Relaxed point defects in Te5Sr6As2Cd2 (R-3m)

Each is one defect in a periodic cell, named by the atoms that it adds and removes. Nearby atoms may have rearranged, and its site needn't be the most stable one. Unless it was free, the lattice is the bulk crystal's, which may come from another functional.

One Te vacancy (As14Cd14Sr42Te34, net moment 1 μB), relaxed in r2SCAN+rVV10:
104
Lattice="-9.2247 -7.9888 0 2.3062 -11.9832 0 -4.6123 -2.6629 26.8319" pbc="T T T"
Te -4.612 -15.978 0.004
Te -6.917 -11.982 0.004
Te -2.305 -11.984 0.006
Te -4.613 -7.989 0.006
Te 0 -7.988 0.006
Te -2.305 -3.996 0.004
Te -0.002 0 0.004
Sr -6.918 -14.644 1.949
Sr -2.304 -14.647 1.949
Sr -6.92 -6.658 1.949
Sr 0 -2.663 1.949
Sr -4.61 -10.651 1.954
Sr -0.002 -10.651 1.954
Sr -2.306 -6.66 1.954
Te -6.916 -17.303 3.922
Te -4.608 -13.32 3.922
Te 0.009 -13.321 3.94
Te -6.929 -9.325 3.941
Te -2.306 -9.32 3.924
Te -4.619 -5.326 3.922
Te 0.001 -5.315 3.94
Sr -4.612 -15.978 5.902
Sr -6.884 -12.001 5.852
Sr -2.311 -11.98 5.893
Sr -9.226 -7.951 5.852
Sr -4.607 -7.986 5.893
Sr -0.001 -7.995 5.893
Sr -2.339 -4.015 5.852
Te -6.935 -14.612 7.835
Te -2.268 -14.649 7.835
Te 0.014 -10.687 7.837
Te -4.65 -10.646 7.837
Te -6.94 -6.689 7.835
Te -2.283 -6.628 7.837
Sr -6.919 -17.306 9.834
Sr -4.609 -13.316 9.834
Sr -2.306 -9.32 9.833
Sr -4.615 -5.328 9.834
Sr -9.224 -13.362 9.884
Sr -0.041 -13.292 9.885
Sr -6.878 -9.296 9.884
As -9.226 -15.979 11.608
As -4.612 -15.978 11.599
As -6.923 -11.98 11.581
As -2.307 -11.982 11.608
As -9.225 -7.994 11.581
As -4.611 -7.989 11.608
As -2.301 -3.992 11.581
Cd -9.224 -18.64 12.44
Cd -2.31 -14.651 12.437
Cd -6.912 -14.647 12.437
Cd -9.225 -10.652 12.426
Cd -4.612 -10.653 12.44
Cd -6.921 -6.651 12.437
Cd -2.308 -6.657 12.44
Cd -9.224 -15.976 14.413
Cd -4.612 -15.978 14.406
Cd -6.922 -11.982 14.402
Cd -2.305 -11.985 14.413
Cd -9.224 -7.992 14.402
Cd -4.614 -7.989 14.413
Cd -2.303 -3.992 14.402
As -9.222 -18.642 15.208
As -6.918 -14.643 15.208
As -2.304 -14.648 15.208
As -9.225 -10.652 15.202
As -4.615 -10.653 15.208
As -6.921 -6.658 15.208
As -2.306 -6.655 15.208
Sr -6.918 -17.309 17.01
Sr -9.224 -13.313 17.009
Sr -4.612 -13.315 17.01
Sr -11.53 -9.321 17.009
Sr -6.92 -9.321 17.009
Sr -2.306 -9.32 17.01
Sr -4.613 -5.326 17.01
Te -9.225 -15.977 18.987
Te -4.612 -15.978 18.988
Te -11.531 -11.983 18.987
Te -6.918 -11.983 18.987
Te -2.306 -11.983 18.987
Te -9.225 -7.989 18.987
Te -4.612 -7.989 18.987
Sr -9.225 -18.64 20.934
Sr -11.531 -14.646 20.934
Sr -6.919 -14.646 20.934
Sr -2.306 -14.646 20.934
Sr -9.225 -10.652 20.934
Sr -4.612 -10.652 20.934
Sr -6.918 -6.658 20.934
Te -11.531 -17.309 22.912
Te -6.918 -17.309 22.912
Te -9.225 -13.315 22.912
Te -4.613 -13.314 22.912
Te -11.531 -9.32 22.912
Te -6.918 -9.321 22.912
Te -4.612 -5.326 22.912
Sr -11.531 -19.972 24.859
Sr -9.224 -15.978 24.859
Sr -4.612 -15.978 24.858
Sr -11.531 -11.983 24.858
Sr -6.919 -11.983 24.859
Sr -9.225 -7.989 24.859
Sr -4.612 -7.989 24.858
